Relaxed structures: amorphous Sb28Ga19Te53

A learned potential made each cell by melting and quenching, and DFT then relaxed it at 0 K.

A cell of the glass, with its volume free (Ga19Sb27Te52), relaxed in r2SCAN+rVV10:
98
Lattice="14.8357 0 0 0 14.8357 0 0 0 14.8357" pbc="T T T"
Ga 11.331 11.468 0.05
Te 7.959 8.313 0.19
Te 3.143 0.199 0.532
Te 0.969 3.867 0.543
Te 13.628 12.657 0.733
Te 12.08 9.079 0.921
Te 11.11 5.222 0.957
Sb 4.119 10.676 1.121
Sb 8.087 4.573 1.174
Sb 1.97 7.108 1.33
Te 9.226 12.374 1.406
Te 11.42 1.878 1.611
Ga 8.718 1.976 1.64
Sb 4.694 2.08 2.089
Te 1.709 9.631 2.664
Te 5.131 13.255 2.907
Sb 2.266 3.441 2.992
Sb 11.866 14.174 3.031
Te 5.8 9.203 3.087
Sb 9.902 9.827 3.089
Te 3.756 5.881 3.173
Sb 14.506 0.463 3.5
Ga 11.743 5.712 3.473
Te 7.543 5.063 3.894
Te 14.206 6.613 3.946
Te 8.426 0.914 4
Te 12.416 10.928 3.961
Te 0.743 12.711 3.951
Ga 6.123 11.41 4.519
Ga 3.189 13.412 4.75
Te 10.162 7.349 4.814
Ga 9.09 3.265 5.012
Te 11.696 3.595 5.011
Sb 3.429 8.945 4.968
Sb 5.529 1.317 5.183
Te 8.596 11.52 5.383
Sb 11.284 14.714 5.881
Te 2.796 0.821 5.987
Sb 12.73 8.087 5.961
Te 13.973 0.721 6.327
Te 4.141 11.424 6.305
Sb 0.245 4.529 6.431
Te 6.329 8.131 6.418
Te 0.774 9.546 6.477
Sb 5.721 3.867 6.643
Sb 12.023 11.963 6.601
Sb 0.019 12.698 6.857
Te 2.531 6.11 7.236
Te 5.927 14.351 7.365
Te 8.29 3.106 7.538
Ga 7.917 9.895 7.457
Sb 12.653 5.625 7.571
Sb 8.518 13.554 8.235
Sb 9.013 5.971 8.297
Te 10.207 8.944 8.541
Ga 1.319 8.158 8.625
Te 0.62 2.994 9.029
Te 4.865 2.817 9.091
Ga 2.87 4.396 9.245
Sb 6.305 6.574 9.22
Te 12.874 14.217 9.258
Te 6.99 11.447 9.382
Te 2.393 13.752 9.565
Te 14.035 6.991 9.708
Te 14.401 10.644 9.783
Te 3.319 9.164 10.127
Te 11.799 3.163 10.169
Te 8.451 0.396 10.448
Ga 10.999 0.614 10.643
Ga 9.946 4.993 10.607
Ga 1.956 11.451 10.702
Ga 0.183 14.482 10.808
Ga 9.505 8.868 11.108
Sb 14.481 4.495 11.287
Sb 6.875 8.491 11.298
Te 2.582 5.295 11.733
Te 4.946 0.698 11.786
Sb 6.196 5.818 12.101
Te 11.128 6.976 12.088
Sb 13.21 9.943 12.198
Ga 2.448 7.99 12.359
Te 10.001 11.254 12.433
Te 8.475 4.088 12.643
Te 14.815 1.526 12.712
Sb 14.241 12.613 12.836
Te 11.516 14.537 13.034
Ga 6.54 2.278 13.175
Te 2.055 11.725 13.309
Sb 2.686 2.354 13.409
Te 0.084 8.03 13.416
Te 5.771 11.639 13.478
Sb 11.528 2.414 13.592
Ga 5.379 14.194 14.034
Te 4.136 7.994 14.436
Ga 8.155 10.857 14.353
Te 7.837 0.408 14.504
Ga 10.358 7.469 14.615
Te 5.198 3.988 14.809

A cell of the glass, with its volume free (Ga19Sb29Te54), relaxed in r2SCAN+rVV10:
102
Lattice="15.2222 0 0 0 15.2222 0 0 0 15.2222" pbc="T T T"
Ga 9.722 7.115 0.33
Ga 4.969 7.66 0.303
Sb 1.923 10.145 0.26
Sb 8.713 3.572 0.411
Te 0.821 13.866 0.417
Te 1.403 3.032 0.522
Te 9.569 14.431 0.673
Te 5.379 13.765 0.809
Te 12.935 1.855 0.961
Te 5.505 5.221 1.17
Sb 6.932 10.928 1.32
Ga 12.913 4.582 1.362
Sb 1.089 6.428 1.546
Te 7.952 8.251 2.006
Te 12.994 11.831 1.978
Te 4.511 9.617 2.081
Te 10.526 5.346 2.172
Te 14.844 8.769 2.182
Sb 4.565 1.123 2.276
Sb 10.467 10.619 2.457
Sb 7.162 2.125 3.074
Ga 1.036 2.761 3.143
Sb 8.191 14.737 3.182
Te 14.483 4.733 3.602
Ga 4.406 5.305 3.557
Te 2.635 7.166 3.869
Sb 11.332 8.265 4.005
Te 15.125 0.607 4.053
Te 4.049 13.461 4.111
Te 3.363 3.007 4.333
Te 10.971 2.545 4.38
Sb 10.692 14.749 4.631
Sb 13.266 12.182 4.795
Sb 7.105 11.77 5.027
Te 0.891 11.878 4.979
Ga 1.824 14.421 5.102
Te 6.552 5.579 5.219
Te 9.936 11.914 5.301
Ga 13.092 3.586 5.638
Te 13.36 9.444 5.611
Te 9.052 8.388 5.689
Sb 6.034 14.347 5.981
Sb 6.847 2.98 6.413
Te 4.291 8.858 6.43
Te 11.675 5.618 6.517
Sb 9.717 2.864 6.967
Te 9.233 15.202 7
Te 14.739 2.311 7.192
Ga 5.121 6.478 7.282
Te 0.512 7.042 7.451
Te 6.522 10.441 7.549
Sb 4.173 12.624 7.484
Ga 0.466 12.751 7.521
Te 13.338 13.759 7.588
Te 2.222 14.826 7.692
Te 3.527 4.538 8.031
Ga 2.24 8.855 8.181
Sb 10.243 8.382 8.273
Sb 12.486 10.145 8.453
Te 8.866 12.159 8.967
Te 6.975 6.651 9.22
Sb 6.432 3.828 9.31
Sb 11.949 6.031 9.286
Te 1.079 10.94 9.263
Sb 13.993 3.904 9.466
Sb 14.088 7.999 9.539
Te 6.897 0.481 9.651
Te 11.641 0.604 9.806
Te 9.284 3.641 10.3
Te 4.438 12.418 10.264
Ga 2.843 5.476 10.393
Sb 8.901 9.729 10.421
Ga 6.871 13.188 10.389
Te 3.048 8.121 10.637
Sb 12.655 13.276 10.662
Te 11.522 9.678 11.345
Te 0.227 13.733 11.324
Sb 9.031 1.067 11.363
Ga 5.411 7.156 11.381
Te 0.58 4.726 11.456
Sb 12.82 2.389 11.634
Sb 0.334 1.349 12.001
Te 4.535 4.91 12.336
Te 3.523 0.548 12.836
Te 7.837 12.602 12.797
Te 3.507 11.345 13.312
Te 6.61 8.369 13.438
Te 14.932 10.068 13.394
Te 7.012 1.864 13.602
Te 9.187 5.556 13.551
Te 12.197 13.724 13.551
Ga 14.556 12.702 13.701
Ga 6.078 10.921 13.998
Te 2.504 7.564 14.411
Ga 3.24 13.769 14.393
Ga 7.283 14.631 14.447
Te 13.843 5.922 14.528
Sb 10.612 1.586 14.569
Ga 15.161 1.073 14.66
Sb 4.219 2.6 14.904
Te 11.061 9.31 14.995
Ga 13.529 8.497 15.141

A cell of the glass, with its volume free (Ga19Sb27Te52), relaxed in r2SCAN+rVV10:
98
Lattice="14.9376 0 0 0 14.9376 0 0 0 14.9376" pbc="T T T"
Te 4.336 1.557 0.066
Te 11.321 10.837 0.492
Ga 3.769 3.944 1.015
Sb 1.105 12.888 1.078
Te 6.306 4.846 1.293
Sb 11.356 0.201 1.416
Te 1.152 0.737 1.572
Te 11.908 6.845 1.769
Te 8.767 14.214 1.845
Ga 1.843 6.975 1.93
Te 0.386 9.31 1.913
Ga 4.447 10.138 2.004
Te 6.922 10.95 2.021
Sb 9.236 3.575 2.267
Sb 5.413 0.383 2.45
Te 11.85 2.715 2.731
Te 4.158 7.678 3.006
Ga 5.928 2.882 3.145
Te 0.25 5.404 3.182
Sb 12.919 13.408 3.174
Sb 12.762 9.131 3.258
Te 3.123 12.099 3.322
Ga 10.108 5.81 3.479
Te 3.427 3.749 3.701
Sb 14.279 0.874 3.893
Sb 3.017 0.903 4.11
Ga 1.408 10.293 4.183
Te 8.37 7.669 4.352
Ga 8.752 13.646 4.36
Te 9.987 11.345 4.975
Te 7.681 3.264 5.084
Sb 6.409 5.756 5.377
Ga 0.538 6.696 5.439
Te 6.444 13.819 5.588
Te 10.142 0.553 5.729
Te 11.377 5.341 5.774
Te 2.572 8.502 5.774
Sb 13.184 8.04 5.886
Te 14.347 10.802 5.86
Sb 12.097 13.342 5.965
Te 0.095 14.541 6.248
Ga 9.634 7.085 6.701
Te 4.218 1.5 6.775
Te 6.371 9.988 6.77
Te 2.905 12.329 7.139
Te 1.025 4.79 7.252
Ga 8.853 10.743 7.314
Ga 8.148 14.682 7.379
Sb 3.827 4.55 7.625
Te 7.589 5.831 7.994
Sb 1.397 10.116 8.069
Sb 1.813 1.393 8.279
Ga 6.244 8.053 8.511
Te 10.26 8.877 8.459
Ga 5.262 11.983 8.58
Te 12.254 1.176 8.795
Te 7.578 1.766 9.04
Sb 13.017 3.931 9.031
Te 3.794 7.216 8.973
Te 9.113 12.836 8.975
Te 14.06 7.451 9.305
Sb 2.674 13.973 9.714
Te 0.063 12.825 9.879
Ga 10.053 1.839 10.019
Te 3.445 3.204 10.051
Te 10.607 4.451 10.478
Te 3.447 10.611 10.503
Te 6.903 8.991 10.923
Te 11.885 11.358 10.935
Sb 6.922 12.679 10.999
Sb 0.126 3.535 11.106
Ga 13.165 9.14 11.078
Sb 6.068 0.501 11.241
Sb 0.851 6.337 11.26
Sb 14.349 0.008 11.648
Sb 4.21 8.184 11.697
Te 6.173 5.007 11.943
Sb 8.324 6.787 12.148
Te 2.063 0.47 12.399
Te 10.202 0.839 12.495
Te 11.72 7.376 12.583
Ga 11.195 3.281 12.836
Te 0.05 9.643 12.934
Te 8.885 12.205 13.099
Ga 12.855 11.264 13.378
Sb 2.537 12.377 13.438
Te 13.658 3.55 13.607
Sb 7.506 1.063 13.717
Sb 14.298 6.769 13.728
Te 5.164 13.335 13.76
Ga 7.269 3.704 13.953
Te 13.735 13.635 14.109
Sb 6.678 10.784 14.155
Te 9.722 4.71 14.443
Te 2.483 5.768 14.592
Te 3.329 9.763 14.606
Te 8.055 8.032 14.713
Ga 10.685 8.403 14.846

A cell of the glass, with its volume free (Ga19Sb29Te54), relaxed in r2SCAN+rVV10:
102
Lattice="15.0743 0 0 0 15.0743 0 0 0 15.0743" pbc="T T T"
Sb 10.251 6.331 0.101
Te 14.923 1.602 0.217
Te 5.968 0.333 0.419
Ga 13.477 14.511 0.633
Sb 2.866 0.501 0.78
Ga 13.916 5.394 0.867
Ga 10.646 3.812 0.955
Sb 9.234 14.104 1.016
Te 1.381 5.725 1.263
Te 12.465 7.462 1.407
Te 8.169 7.38 1.686
Sb 8.233 11.46 1.655
Te 14.684 12.421 1.69
Te 5.081 4.404 1.902
Te 3.233 9.451 2.131
Ga 6.439 2.178 2.27
Te 12.829 3.486 2.481
Te 11.571 14.718 2.519
Te 10.696 10.419 2.657
Te 8.919 3.044 2.833
Ga 7.403 5.255 2.941
Te 3.764 13.296 2.857
Ga 1.601 7.571 3.066
Ga 12.53 12.318 3.245
Te 1.921 2.045 3.313
Te 14.624 8.984 3.897
Sb 1.78 11.424 3.888
Sb 8.109 12.919 4.4
Te 5.764 1.07 4.697
Sb 4.215 3.673 4.682
Te 10.793 7.255 4.685
Te 6.804 9.141 4.82
Sb 11.589 4.548 4.945
Sb 2.82 14.991 4.952
Te 2.786 6.438 5.187
Sb 9.447 0.424 5.357
Sb 9.926 10.827 5.385
Te 6.784 5.082 5.514
Te 0.269 13.623 5.473
Te 14.271 5.307 5.716
Ga 5.234 7.261 5.691
Te 12.53 11.894 5.821
Te 12.157 1.165 5.936
Te 3.444 10.881 6.164
Sb 13.757 8.006 6.427
Te 0.345 1.993 6.971
Te 6.689 12.957 7.014
Sb 9.563 6.428 7.16
Sb 8.341 2.576 7.398
Sb 7.916 8.893 7.423
Ga 1.581 12.279 7.352
Sb 9.385 13.667 7.573
Sb 5.739 1.289 7.669
Sb 1.367 8.181 7.683
Te 3.93 3.474 7.81
Ga 14.65 4.195 8.16
Te 5.304 7.828 8.278
Ga 12.003 1.188 8.561
Te 0.018 10.64 8.795
Te 2.599 14.054 8.989
Ga 0.423 0.456 9.1
Ga 5.378 5.266 9.125
Sb 11.651 7.01 9.161
Te 9.433 0.849 9.422
Te 7.894 4.664 9.412
Te 0.975 5.989 9.433
Te 11.035 9.762 9.448
Te 13.301 14.216 9.511
Te 12.501 3.567 9.61
Te 5.555 12.304 10.135
Sb 8.283 11.72 10.46
Te 1.067 2.305 10.926
Sb 1.82 11.351 10.964
Te 3.225 8.9 11.13
Te 5.445 1.162 11.225
Te 4.168 5.182 11.394
Te 7.898 7.617 11.457
Ga 12.135 9.987 11.787
Sb 9.48 3.582 11.92
Sb 10.558 6.401 11.937
Ga 2.978 1.092 12.218
Te 14.118 8.335 12.234
Te 8.607 13.869 12.288
Sb 14.1 11.699 12.438
Ga 7.978 10.098 12.567
Sb 13.706 2.23 12.692
Ga 6.092 6.138 12.807
Sb 5.591 13.279 12.871
Te 13.667 4.984 13.3
Te 12.546 13.975 13.326
Te 2.561 13.803 13.35
Sb 2.405 7.406 13.493
Ga 5.684 2.252 13.582
Te 7.511 4.158 13.943
Te 10.387 10.183 13.893
Ga 10.282 12.814 14.032
Te 10.795 2.056 14.1
Te 5.976 10.76 14.14
Te 3.195 2.956 14.163
Sb 2.106 10.068 14.627
Sb 14.239 9.954 14.727
Te 4.932 7.298 14.794

A cell of the glass, with its volume free (Ga19Sb27Te52), relaxed in r2SCAN+rVV10:
98
Lattice="14.9299 0 0 0 14.9299 0 0 0 14.9299" pbc="T T T"
Ga 2.416 14.265 0.009
Sb 7.626 14.564 0.035
Te 7.066 6.281 0.421
Te 11.725 14.188 0.553
Sb 3.801 4.709 1.144
Te 10.684 6.583 1.071
Te 0.064 6.952 1.126
Te 4.078 9.266 1.189
Te 1.436 3.173 1.355
Te 0.418 11.425 1.63
Sb 9.523 13.299 1.987
Te 7.921 2.941 2.118
Te 12.431 3.371 2.122
Ga 6.221 7.967 2.135
Ga 13.22 12.976 2.292
Ga 4.637 0.699 2.395
Ga 12.871 6.057 2.425
Ga 10.002 4.472 2.463
Sb 5.064 11.594 2.588
Te 2.823 13.702 2.632
Sb 2.809 6.919 2.966
Te 7.707 9.859 3.306
Te 4.597 3.087 3.586
Sb 14.694 9.865 3.947
Te 11.671 11.458 3.898
Te 14.392 14.787 3.881
Sb 10.499 8.331 4.123
Ga 12.471 1.666 4.156
Te 6.37 14.541 4.247
Te 10.314 0.092 4.328
Ga 8.213 1.609 4.326
Te 5.419 6.649 4.322
Sb 2.138 2.285 4.727
Te 1.163 5.045 4.721
Te 9.378 5.608 4.804
Te 13.068 6.986 4.886
Te 2.205 9.308 5.281
Ga 6.408 8.895 5.376
Sb 13.887 12.176 5.689
Sb 8.829 12.166 6.083
Ga 11.593 5.136 6.202
Te 12.494 2.741 6.525
Ga 5.618 0.765 6.595
Te 4.875 10.581 6.666
Te 7.575 2.655 6.778
Sb 10.218 9.668 6.762
Sb 1.216 6.668 7.14
Te 3.3 1.856 7.216
Te 8.065 7.914 7.152
Te 1.727 12.946 7.425
Te 13.67 9.881 7.61
Ga 1.368 10.364 7.618
Te 3.959 6.101 7.698
Te 12.522 13.981 7.954
Sb 7.032 11.569 8.263
Te 11.167 6.408 8.447
Sb 9.758 13.638 8.409
Ga 4.553 8.623 8.615
Te 0.319 4.462 8.718
Te 5.864 14.086 8.689
Sb 9.406 1.768 8.885
Ga 12.941 11.804 9.34
Te 6.877 5.662 9.665
Ga 13.194 5.586 9.825
Te 2.264 9.188 9.78
Sb 6.934 8.543 9.934
Ga 1.602 13.369 10.001
Te 0.559 0.946 10.185
Te 10.65 10.875 10.327
Sb 2.938 5.79 10.522
Te 4.169 3.173 10.704
Sb 9.44 4.401 10.651
Sb 7.351 1.249 10.946
Te 3.847 13.088 11.338
Te 14.61 12.011 11.372
Te 13.885 7.597 11.543
Te 11.512 0.254 11.631
Te 12.332 3.763 11.558
Ga 14.02 14.569 12.003
Sb 5.323 5.724 12.138
Ga 11.605 9.028 12.085
Te 9.642 7.252 12.158
Sb 7.859 13.564 12.191
Sb 2.338 1.742 12.332
Te 5.451 8.683 12.459
Sb 10.591 12.759 12.657
Te 8.4 3.014 12.905
Sb 12.821 5.77 13.504
Sb 0.656 3.806 13.643
Te 2.448 6.021 13.569
Te 2.639 12.034 13.608
Ga 7.747 8.257 13.754
Te 14.907 0.372 14.401
Sb 14.783 9.362 14.527
Te 12.087 9.878 14.589
Te 4.553 0.908 14.662
Te 8.567 10.581 14.773
Sb 6.117 12.077 14.759

A cell of the glass, with its volume free (Ga19Sb29Te54), relaxed in r2SCAN+rVV10:
102
Lattice="15.1304 0 0 0 15.1304 0 0 0 15.1304" pbc="T T T"
Te 5.102 10.154 0.095
Te 12.382 10.43 0.268
Ga 4.958 7.562 0.419
Te 5.93 14.063 0.402
Te 7.641 7.214 0.655
Te 13.326 3.023 0.923
Ga 4.468 0.874 1.401
Sb 9.074 4.238 1.548
Te 9.686 1.312 1.601
Sb 1.626 3.381 1.657
Te 8.735 11.564 1.68
Sb 11.809 5.237 1.755
Te 2.13 15.036 2.344
Sb 2.084 12.194 2.434
Te 5.875 2.704 2.615
Ga 6.555 12.765 2.631
Te 12.953 14.013 2.73
Te 4.166 6.96 2.907
Te 11.054 8.389 3.025
Ga 3.732 4.329 3.097
Ga 6.846 7.299 3.234
Sb 12.928 1.688 3.515
Ga 7.984 1.275 3.622
Te 14.953 6.079 3.642
Te 4.517 11.294 3.67
Ga 9.308 10.108 3.839
Te 8.196 5.333 4.21
Te 13.786 10.429 4.335
Sb 12.543 4.815 4.53
Te 7.275 14.182 4.681
Te 0.17 2.166 4.845
Sb 0.308 12.732 4.841
Te 7.104 9.246 4.912
Ga 11.74 13.732 5.003
Te 9.464 2.654 5.329
Sb 11.257 7.195 5.577
Te 3.276 3.707 5.7
Te 10.016 11.817 5.729
Ga 1.127 5.303 5.777
Te 3.918 15.033 5.994
Ga 4.051 12.414 6.056
Sb 13.99 8.051 6.287
Te 11.181 0.728 6.407
Te 2.583 7.603 6.543
Ga 12.417 11.045 6.592
Te 1.792 11.33 6.902
Sb 7.073 2.254 7.022
Te 13.29 13.423 7.194
Sb 1.272 15.071 7.164
Ga 4.186 5.612 7.326
Te 6.782 6.175 7.309
Te 5.909 11.584 7.827
Te 14.617 5.399 7.883
Sb 8.144 14.846 7.912
Te 12.72 9.334 8.516
Te 10.652 5.208 8.93
Ga 1.479 6.838 8.903
Sb 5.38 14.431 8.948
Sb 1.365 2.237 8.999
Te 8.497 8.99 8.957
Sb 7.939 4.147 9.137
Sb 4.106 9.734 9.057
Sb 2.193 13.25 9.307
Te 5.267 2.298 9.666
Sb 6.047 7.633 9.711
Te 10.276 12.217 9.743
Te 13.801 1.7 9.811
Te 3.457 5.427 9.847
Te 9.273 1.204 10.079
Te 14.703 12.698 10.363
Te 0.98 8.888 10.641
Sb 10.001 7.296 10.908
Sb 7.977 11.075 10.917
Te 2.327 0.584 11.147
Ga 6.903 1.144 11.381
Sb 12.985 4.358 11.419
Sb 10.961 14.38 11.414
Ga 14.924 15.07 11.519
Te 6.127 13.83 11.657
Te 4.743 10.053 11.837
Sb 7.666 5.968 11.924
Sb 13.574 8.664 12.036
Te 0.53 4.008 12.559
Te 11.343 2.449 12.696
Ga 2.675 8.654 12.688
Sb 13.211 11.474 12.766
Te 9.367 9.823 13.032
Te 11.755 6.248 13.435
Te 2.598 13.072 13.542
Te 7.005 2.423 13.64
Sb 9.464 4.422 13.594
Te 3.585 6.256 13.641
Te 9.662 13.661 13.784
Te 14.26 0.029 14.097
Te 3.243 2.231 14.591
Sb 0.139 12.174 14.684
Ga 1.701 0.056 14.771
Ga 8.127 0.388 14.802
Sb 1.012 5.538 14.853
Sb 14.065 8.21 14.903
Te 1.519 9.519 14.952
Ga 7.685 9.805 15.059
